Relaxed surfaces of BiFe3Ta3Sb2 (P3m1)

Miller indices refer to the conventional cell with roughly a = 4.2 Å, c = 10.3 Å. A slab's termination, or an adsorbate's site, needn't be the most stable one. Unless it was free, the lattice is the bulk crystal's, which may come from another functional.

A (0001) slab (2 Bi, 6 Fe, 4 Sb and 6 Ta atoms), relaxed in r2SCAN with the first 10 atoms held:
18
Lattice="4.2058 0 0 -2.1029 3.6424 0 0 0 33.8059" pbc="T T F"
Fe 2.103 1.214 11.698
Sb 0 2.428 12.551
Ta 2.103 1.214 14.239
Fe 0 2.428 15.097
Bi 0 0 16.018
Ta 0 2.428 17.788
Fe 0 0 18.653
Sb 2.103 1.214 19.483
Ta 0 0 21.191
Fe 2.103 1.214 22.036
Ta 0 2.428 7.54
Fe 0 0 8.306
Sb 2.103 1.214 9.124
Ta 0 0 10.862
Sb 0 2.428 22.88
Ta 2.103 1.214 24.586
Fe 0 2.428 25.408
Bi 0 0 26.34

A (11-20) slab (5 Bi, 15 Fe, 10 Sb and 15 Ta atoms), relaxed in r2SCAN:
45
Lattice="7.2847 0 0 0 10.3378 0 0 0 23.3117" pbc="T T F"
Bi 3.544 10.279 7.111
Sb 1.139 3.406 7.294
Sb 5.996 6.819 7.283
Ta 6.057 1.751 7.599
Fe 3.678 2.646 7.604
Ta 3.635 5.169 7.605
Fe 1.238 6.036 7.603
Ta 1.189 8.554 7.588
Fe 6.11 9.461 7.559
Ta 2.49 1.793 9.477
Fe 7.253 2.616 9.545
Ta 0.039 5.204 9.508
Fe 4.827 6.007 9.54
Ta 4.904 8.606 9.466
Fe 2.425 9.406 9.489
Bi 0.048 0.03 9.611
Sb 4.89 3.491 9.607
Sb 2.461 6.899 9.6
Ta 6.06 1.767 11.656
Fe 3.656 2.635 11.656
Sb 1.219 3.455 11.656
Ta 3.634 5.17 11.656
Fe 1.221 6.036 11.656
Sb 6.06 6.881 11.656
Ta 1.21 8.552 11.656
Fe 6.082 9.423 11.656
Bi 3.637 10.328 11.656
Bi 0.048 0.03 13.701
Sb 4.89 3.491 13.705
Sb 2.461 6.899 13.711
Ta 2.49 1.793 13.835
Fe 7.253 2.616 13.767
Ta 0.039 5.204 13.804
Fe 4.827 6.007 13.771
Ta 4.904 8.606 13.846
Fe 2.425 9.406 13.823
Ta 6.057 1.751 15.713
Fe 3.678 2.646 15.707
Ta 3.635 5.169 15.706
Fe 1.238 6.036 15.709
Ta 1.189 8.554 15.724
Fe 6.11 9.461 15.753
Sb 1.139 3.406 16.017
Sb 5.996 6.819 16.029
Bi 3.544 10.279 16.2

A (10-11) slab (3 Bi, 9 Fe, 6 Sb and 9 Ta atoms), relaxed in r2SCAN with the first 9 atoms held:
27
Lattice="4.2058 0 0 2.1029 10.9607 0 0 0 23.511" pbc="T T F"
Sb 2.103 1.251 10.899
Sb 4.206 4.867 10.885
Bi 2.103 8.541 10.892
Fe 2.103 3.66 11.747
Fe 4.206 7.268 11.731
Fe 4.206 0.065 11.768
Ta 4.206 2.459 12.611
Ta 2.103 6.056 12.592
Ta 4.206 9.807 12.626
Bi 4.206 9.763 7.401
Sb 2.103 6.081 7.54
Sb 4.206 2.458 7.567
Fe 4.206 4.875 8.349
Fe 2.103 8.499 8.296
Fe 2.103 1.262 8.362
Ta 4.206 7.294 9.134
Ta 4.206 0.034 9.153
Ta 2.103 3.67 9.166
Sb 2.103 3.666 14.346
Sb 4.206 0.041 14.352
Bi 4.206 7.319 14.358
Fe 4.206 2.451 15.171
Fe 2.103 6.049 15.227
Fe 4.206 9.818 15.194
Ta 2.103 1.254 15.953
Ta 4.206 4.841 15.979
Ta 2.103 8.598 15.972

A (10-12) slab (4 Bi, 12 Fe, 8 Sb and 12 Ta atoms), relaxed in r2SCAN with the first 14 atoms held:
36
Lattice="4.2058 0 0 0 12.6466 0 0 0 26.7666" pbc="T T F"
Sb 0 2.82 11.397
Ta 2.103 9.199 11.436
Fe 2.103 1.423 11.898
Ta 0 0.033 12.404
Bi 2.103 6.353 12.402
Fe 0 4.901 12.863
Ta 2.103 3.5 13.362
Sb 0 9.885 13.405
Fe 2.103 8.507 13.919
Sb 2.103 0.722 14.374
Ta 0 7.101 14.413
Fe 0 11.972 14.876
Bi 0 4.255 15.379
Ta 2.103 10.582 15.381
Sb 0 1.334 7.51
Fe 2.103 -0.001 8.111
Sb 2.103 4.87 8.53
Ta 0 11.293 8.618
Fe 0 3.476 8.951
Bi 0 8.47 9.202
Ta 2.103 2.08 9.417
Fe 2.103 7.004 9.911
Ta 0 5.65 10.357
Sb 2.103 11.97 10.498
Fe 0 10.625 10.941
Fe 2.103 2.831 15.915
Ta 0 1.394 16.431
Sb 2.103 7.752 16.383
Fe 0 6.425 16.892
Ta 2.103 4.988 17.349
Sb 0 11.193 17.302
Fe 2.103 9.85 17.817
Ta 0 8.448 18.273
Bi 2.103 2.314 18.624
Fe 0 0.548 18.737
Ta 2.103 11.896 19.145
